Relaxed structures from a DFT study of CF4 adsorbed on α-cristobalite SiO2(101) with 4.9 Si-CH3 per nm²

They can include metastable forms and reference structures, such as a clean host or a free molecule. Learned potentials proposed many of the starting structures, and made any amorphous part.

A slab (C9F4H32O56Si32), relaxed in r2SCAN+rVV10 with the first 40 atoms held:
133
Lattice="12.8567 0 0 -2.0524 12.6918 0 0 0 26" pbc="T T F"
H 7.08 2.814 5
H 3.353 5.987 5
H -0.375 9.16 5
H 8.755 12.333 5
H 1.73 0.184 5.474
H 10.859 3.357 5.474
H 7.132 6.53 5.474
H 3.405 9.703 5.474
O 5.86 1.102 6.332
O 2.133 4.275 6.332
O 11.262 7.448 6.332
O 7.535 10.621 6.332
Si 6.589 2.542 6.355
Si 2.862 5.715 6.355
Si -0.866 8.888 6.355
Si 8.264 12.061 6.355
Si 2.254 0.294 6.843
O 9.267 0.518 6.773
Si 11.383 3.467 6.843
O 5.539 3.691 6.773
Si 7.656 6.64 6.843
O 1.812 6.864 6.773
Si 3.929 9.813 6.843
O 10.941 10.037 6.773
O 0 2.816 6.898
O 9.129 5.989 6.898
O 5.402 9.162 6.898
O 1.675 12.335 6.898
Si 5.232 0.017 7.345
O 2.383 1.84 7.29
Si 1.505 3.19 7.345
O 11.512 5.013 7.29
Si 10.634 6.363 7.345
O 7.785 8.186 7.29
Si 6.907 9.536 7.345
O 4.058 11.358 7.29
O 7.806 2.577 7.414
O 4.078 5.75 7.414
O 0.351 8.923 7.414
O 9.48 12.096 7.414
Si 9.104 1.719 7.843
Si 5.376 4.893 7.84
Si 1.648 8.066 7.841
Si 10.777 11.239 7.841
O 10.408 2.674 7.865
O 6.68 5.846 7.865
O 2.954 9.018 7.865
O -0.774 12.191 7.865
O 5.271 0.632 8.841
O 1.551 3.818 8.836
O 10.673 6.974 8.843
O 6.954 10.148 8.842
O 8.907 1.121 9.327
O 5.163 4.293 9.32
O 1.436 7.472 9.323
O 10.56 10.642 9.321
Si 4.729 0.369 10.338
O 0.239 2.121 10.326
Si 1.002 3.544 10.328
Si 10.133 6.72 10.341
Si 6.409 9.89 10.338
O 9.365 5.301 10.383
O 5.647 8.469 10.372
O 1.92 11.636 10.369
O 5.382 11.069 10.738
Si 9.538 1.282 10.805
O 3.7 1.539 10.756
O 7.265 3.764 10.838
Si 5.805 4.451 10.792
O -0.027 4.711 10.757
O 3.542 6.944 10.835
Si 2.079 7.627 10.795
O 9.113 7.902 10.75
O -0.191 10.112 10.828
Si -1.649 10.803 10.79
O 11.001 0.602 10.874
O 9.69 2.837 11.227
O 5.964 6.005 11.215
O 2.231 9.179 11.229
O -1.483 12.358 11.206
Si 12.506 1.001 11.343
O 5.94 0.404 11.413
O 2.205 3.564 11.412
Si 8.754 4.161 11.361
O 11.345 6.749 11.415
Si 5.034 7.332 11.352
O 7.612 9.922 11.423
Si 1.298 10.506 11.351
O 8.553 0.539 11.846
Si 3.532 2.73 11.849
O 4.823 3.714 11.838
O 1.104 6.879 11.841
O 10.229 10.072 11.845
Si 5.208 12.249 11.841
Si -0.193 5.903 11.85
Si 8.941 9.085 11.852
C 12.529 1.608 13.089
C 8.678 4.708 13.122
C 4.967 7.885 13.111
C 1.209 11.079 13.104
H 4.151 8.597 13.244
H 0.359 11.755 13.222
H 11.578 2.084 13.34
H 0.461 2.342 13.252
H 7.828 5.377 13.265
H 9.578 5.236 13.439
H 5.888 8.367 13.437
H 2.104 11.613 13.422
C 5.023 11.565 13.54
C 3.366 2.089 13.567
H 11.713 4.5 13.647
C -0.369 5.263 13.567
H 8.005 7.65 13.627
C 8.781 8.412 13.559
H 4.163 10.9 13.615
H 2.556 1.366 13.664
H 12.691 0.783 13.783
H 8.54 3.845 13.777
H 4.777 7.031 13.767
H 1.058 10.23 13.774
H 5.91 10.984 13.802
H 4.295 1.599 13.867
H 0.574 4.82 13.896
H 9.726 7.954 13.859
F 8.492 11.884 14.003
H 3.179 2.907 14.265
H -0.614 6.074 14.256
H 8.548 9.203 14.274
H 4.907 12.361 14.279
F 9.551 0.872 14.937
C 8.174 12.448 15.157
F 11.33 0.035 15.835
F 7.43 11.611 15.867

A slab (C9F4H32O56Si32), relaxed in r2SCAN+rVV10 with the first 40 atoms held:
133
Lattice="12.8567 0 0 -2.0524 12.6918 0 0 0 26" pbc="T T F"
H 7.08 2.814 5
H 3.353 5.987 5
H -0.375 9.16 5
H 8.755 12.333 5
H 1.73 0.184 5.474
H 10.859 3.357 5.474
H 7.132 6.53 5.474
H 3.405 9.703 5.474
O 5.86 1.102 6.332
O 2.133 4.275 6.332
O 11.262 7.448 6.332
O 7.535 10.621 6.332
Si 6.589 2.542 6.355
Si 2.862 5.715 6.355
Si -0.866 8.888 6.355
Si 8.264 12.061 6.355
Si 2.254 0.294 6.843
O 9.267 0.518 6.773
Si 11.383 3.467 6.843
O 5.539 3.691 6.773
Si 7.656 6.64 6.843
O 1.812 6.864 6.773
Si 3.929 9.813 6.843
O 10.941 10.037 6.773
O 0 2.816 6.898
O 9.129 5.989 6.898
O 5.402 9.162 6.898
O 1.675 12.335 6.898
Si 5.232 0.017 7.345
O 2.383 1.84 7.29
Si 1.505 3.19 7.345
O 11.512 5.013 7.29
Si 10.634 6.363 7.345
O 7.785 8.186 7.29
Si 6.907 9.536 7.345
O 4.058 11.358 7.29
O 7.806 2.577 7.414
O 4.078 5.75 7.414
O 0.351 8.923 7.414
O 9.48 12.096 7.414
Si 9.103 1.72 7.841
Si 5.375 4.893 7.841
Si 1.648 8.066 7.84
Si 10.779 11.239 7.843
O 10.408 2.672 7.866
O 6.681 5.846 7.865
O 2.954 9.018 7.865
O -0.774 12.193 7.865
O 5.279 0.643 8.837
O 1.543 3.801 8.843
O 10.681 6.977 8.842
O 6.946 10.152 8.841
O 8.89 1.12 9.32
O 5.162 4.298 9.323
O 1.43 7.466 9.32
O 10.581 10.642 9.328
Si 4.734 0.366 10.329
Si 1.009 3.542 10.343
Si 10.142 6.712 10.338
Si 6.409 9.883 10.338
O 1.922 11.633 10.327
O 0.25 2.118 10.383
O 9.388 5.286 10.369
O 5.657 8.456 10.366
O 9.106 7.882 10.746
O 10.998 0.59 10.83
Si 9.536 1.273 10.791
O 3.702 1.53 10.761
O 7.274 3.769 10.825
Si 5.81 4.449 10.793
O -0.016 4.716 10.762
O 3.542 6.935 10.819
Si 2.082 7.625 10.787
Si -1.642 10.795 10.805
O 5.375 11.048 10.761
O -0.177 10.118 10.867
O 9.692 2.826 11.222
O 5.96 6 11.232
O 2.248 9.179 11.206
O -1.493 12.348 11.239
Si 8.764 4.155 11.349
Si 5.029 7.328 11.348
Si 1.328 10.513 11.34
O 5.94 0.388 11.41
Si 12.484 0.983 11.36
O 2.224 3.574 11.413
O 11.348 6.748 11.419
O 7.622 9.92 11.409
O 8.559 0.529 11.837
O 4.841 3.696 11.84
O 1.109 6.89 11.843
Si 8.938 9.068 11.843
O 10.235 10.042 11.843
Si 3.541 2.725 11.851
Si -0.184 5.909 11.855
Si 5.211 12.243 11.85
C 12.398 1.542 13.116
C 8.686 4.715 13.105
C 4.932 7.904 13.099
C 1.343 11.117 13.087
H 11.577 2.252 13.235
H 7.879 5.441 13.224
H 4.091 8.593 13.208
H 0.407 11.629 13.321
H 2.158 11.821 13.265
H 0.456 2.032 13.45
H 9.611 5.186 13.44
H 5.831 8.425 13.427
C 8.741 8.396 13.545
C 3.364 2.087 13.569
C -0.351 5.257 13.569
H 7.882 7.729 13.617
C 5.043 11.607 13.57
H 2.578 1.336 13.652
H 11.714 4.513 13.651
H 4.233 10.886 13.669
H 12.204 0.691 13.772
H 8.475 3.868 13.761
H 4.761 7.058 13.768
H 9.626 7.821 13.824
H 1.461 10.285 13.782
H 4.301 1.629 13.891
H 0.585 4.783 13.873
H 5.971 11.117 13.873
F -0.713 8.778 14.146
H 3.135 2.901 14.26
H -0.563 6.064 14.273
H 8.612 9.198 14.275
H 4.857 12.428 14.266
F -1.696 10.578 14.84
C -1.064 9.477 15.214
F 0.019 9.802 15.906
F 10.994 8.745 15.978

A slab (C9F4H32O56Si32), relaxed in r2SCAN+rVV10 with the first 40 atoms held:
133
Lattice="12.8567 0 0 -2.0524 12.6918 0 0 0 26" pbc="T T F"
H 7.08 2.814 5
H 3.353 5.987 5
H -0.375 9.16 5
H 8.755 12.333 5
H 1.73 0.184 5.474
H 10.859 3.357 5.474
H 7.132 6.53 5.474
H 3.405 9.703 5.474
O 5.86 1.102 6.332
O 2.133 4.275 6.332
O 11.262 7.448 6.332
O 7.535 10.621 6.332
Si 6.589 2.542 6.355
Si 2.862 5.715 6.355
Si -0.866 8.888 6.355
Si 8.264 12.061 6.355
Si 2.254 0.294 6.843
O 9.267 0.518 6.773
Si 11.383 3.467 6.843
O 5.539 3.691 6.773
Si 7.656 6.64 6.843
O 1.812 6.864 6.773
Si 3.929 9.813 6.843
O 10.941 10.037 6.773
O 0 2.816 6.898
O 9.129 5.989 6.898
O 5.402 9.162 6.898
O 1.675 12.335 6.898
Si 5.232 0.017 7.345
O 2.383 1.84 7.29
Si 1.505 3.19 7.345
O 11.512 5.013 7.29
Si 10.634 6.363 7.345
O 7.785 8.186 7.29
Si 6.907 9.536 7.345
O 4.058 11.358 7.29
O 7.806 2.577 7.414
O 4.078 5.75 7.414
O 0.351 8.923 7.414
O 9.48 12.096 7.414
Si 9.103 1.72 7.841
Si 5.376 4.893 7.841
Si 1.648 8.066 7.84
Si 10.779 11.239 7.843
O 10.408 2.672 7.866
O 6.681 5.846 7.865
O 2.954 9.018 7.865
O -0.774 12.193 7.865
O 5.279 0.643 8.837
O 1.541 3.801 8.844
O 10.682 6.976 8.842
O 6.946 10.152 8.841
O 8.891 1.119 9.32
O 5.162 4.298 9.323
O 1.431 7.465 9.319
O 10.581 10.642 9.328
Si 4.734 0.363 10.329
Si 1.008 3.538 10.344
Si 10.141 6.708 10.337
Si 6.407 9.88 10.337
O 1.92 11.631 10.323
O 0.25 2.114 10.379
O 9.387 5.282 10.364
O 5.656 8.453 10.361
O 9.105 7.876 10.745
O 10.997 0.588 10.833
Si 9.535 1.272 10.791
O 3.703 1.527 10.762
O 7.273 3.767 10.825
Si 5.81 4.448 10.793
O -0.017 4.71 10.77
O 3.542 6.933 10.82
Si 2.082 7.623 10.786
Si -1.643 10.793 10.806
O 5.374 11.044 10.762
O -0.178 10.116 10.869
O 9.691 2.824 11.221
O 5.961 5.999 11.232
O 2.247 9.178 11.205
O -1.495 12.345 11.241
Si 8.764 4.153 11.347
Si 5.029 7.327 11.346
Si 1.327 10.512 11.338
O 5.938 0.382 11.412
Si 12.485 0.982 11.36
O 2.224 3.569 11.413
O 11.346 6.743 11.419
O 7.62 9.915 11.409
O 8.557 0.527 11.836
O 4.84 3.695 11.839
O 1.107 6.888 11.841
Si 8.936 9.063 11.842
O 10.232 10.038 11.841
Si 3.541 2.723 11.851
Si -0.185 5.907 11.857
Si 5.211 12.24 11.851
C 12.402 1.548 13.114
C 8.689 4.717 13.102
C 4.936 7.908 13.095
C 1.347 11.119 13.083
H 11.58 2.256 13.232
H 7.87 5.429 13.225
H 4.093 8.593 13.205
H 0.418 11.644 13.312
H 2.17 11.812 13.258
H 0.461 2.042 13.442
H 9.607 5.205 13.429
H 5.835 8.433 13.418
C 8.738 8.394 13.545
C 3.369 2.087 13.57
C -0.345 5.274 13.578
H 7.893 7.708 13.61
C 5.05 11.607 13.572
H 2.592 1.326 13.655
H 11.722 4.531 13.678
H 4.24 10.885 13.678
H 12.214 0.7 13.776
H 8.498 3.869 13.763
H 4.771 7.063 13.768
H 9.633 7.842 13.837
H 1.45 10.287 13.78
H 4.312 1.641 13.893
H 0.594 4.808 13.885
H 5.979 11.117 13.87
F -0.745 8.911 14.226
H 3.131 2.9 14.259
H -0.554 6.094 14.269
H 8.581 9.197 14.268
H 4.868 12.429 14.268
F -1.741 10.757 14.764
C -1.131 9.679 15.232
F -0.073 10.042 15.942
F 10.892 9.003 16.009

A slab (C9F4H32O56Si32), relaxed in r2SCAN+rVV10 with the first 40 atoms held:
133
Lattice="12.8567 0 0 -2.0524 12.6918 0 0 0 26" pbc="T T F"
H 7.08 2.814 5
H 3.353 5.987 5
H -0.375 9.16 5
H 8.755 12.333 5
H 1.73 0.184 5.474
H 10.859 3.357 5.474
H 7.132 6.53 5.474
H 3.405 9.703 5.474
O 5.86 1.102 6.332
O 2.133 4.275 6.332
O 11.262 7.448 6.332
O 7.535 10.621 6.332
Si 6.589 2.542 6.355
Si 2.862 5.715 6.355
Si -0.866 8.888 6.355
Si 8.264 12.061 6.355
Si 2.254 0.294 6.843
O 9.267 0.518 6.773
Si 11.383 3.467 6.843
O 5.539 3.691 6.773
Si 7.656 6.64 6.843
O 1.812 6.864 6.773
Si 3.929 9.813 6.843
O 10.941 10.037 6.773
O 0 2.816 6.898
O 9.129 5.989 6.898
O 5.402 9.162 6.898
O 1.675 12.335 6.898
Si 5.232 0.017 7.345
O 2.383 1.84 7.29
Si 1.505 3.19 7.345
O 11.512 5.013 7.29
Si 10.634 6.363 7.345
O 7.785 8.186 7.29
Si 6.907 9.536 7.345
O 4.058 11.358 7.29
O 7.806 2.577 7.414
O 4.078 5.75 7.414
O 0.351 8.923 7.414
O 9.48 12.096 7.414
Si 9.104 1.719 7.843
Si 5.375 4.893 7.841
Si 1.648 8.066 7.841
Si 10.777 11.239 7.841
O 10.408 2.674 7.865
O 6.681 5.845 7.865
O 2.954 9.018 7.865
O -0.774 12.19 7.865
O 5.271 0.632 8.842
O 1.548 3.814 8.838
O 10.675 6.974 8.842
O 6.951 10.148 8.843
O 8.906 1.12 9.326
O 5.163 4.295 9.321
O 1.437 7.471 9.324
O 10.559 10.643 9.322
Si 4.73 0.367 10.338
O 0.24 2.117 10.335
Si 1.002 3.541 10.331
Si 10.134 6.718 10.34
Si 6.41 9.888 10.341
O 9.367 5.299 10.38
O 5.65 8.466 10.372
O 1.923 11.634 10.367
O 9.112 7.898 10.746
O 5.383 11.064 10.75
Si 9.538 1.282 10.803
O 3.699 1.535 10.757
O 7.266 3.764 10.835
Si 5.805 4.45 10.793
O -0.028 4.708 10.759
O 3.542 6.944 10.837
Si 2.079 7.625 10.796
O -0.19 10.112 10.824
Si -1.65 10.801 10.791
O 11 0.6 10.873
O 9.691 2.836 11.224
O 5.962 6.003 11.222
O 2.23 9.178 11.231
O -1.486 12.354 11.214
Si 12.503 0.997 11.348
O 5.94 0.401 11.413
O 2.207 3.563 11.413
Si 8.755 4.159 11.358
O 11.345 6.746 11.415
Si 5.034 7.332 11.355
O 7.616 9.918 11.423
Si 1.298 10.505 11.35
O 8.552 0.542 11.845
O 4.825 3.708 11.838
O 1.104 6.877 11.841
O 10.233 10.063 11.845
Si 5.209 12.25 11.847
Si 3.532 2.727 11.85
Si -0.192 5.901 11.851
Si 8.942 9.079 11.851
C 12.518 1.603 13.096
C 8.678 4.704 13.119
C 4.965 7.893 13.111
C 1.205 11.08 13.102
H 4.159 8.618 13.235
H 0.359 11.762 13.216
H 11.563 2.07 13.347
H 0.445 2.344 13.261
H 7.829 5.375 13.263
H 9.578 5.23 13.439
H 5.891 8.364 13.44
H 2.102 11.608 13.424
C 3.363 2.086 13.568
H 11.714 4.499 13.649
C -0.369 5.262 13.569
H 8.009 7.631 13.615
C 8.786 8.393 13.553
H 4.161 10.931 13.648
C 5.028 11.584 13.553
H 2.55 1.366 13.664
H 12.689 0.78 13.792
H 8.535 3.841 13.773
H 4.759 7.046 13.77
H 9.731 7.929 13.843
H 1.045 10.233 13.772
H 5.911 10.999 13.816
H 4.289 1.593 13.87
H 0.575 4.821 13.898
F 8.461 11.84 13.894
H 3.177 2.905 14.266
H -0.614 6.075 14.257
H 8.556 9.172 14.281
H 4.928 12.392 14.282
C 8.435 12.101 15.189
F 10.019 0.631 15.389
F 9.66 12.009 15.686
F 7.651 11.224 15.803
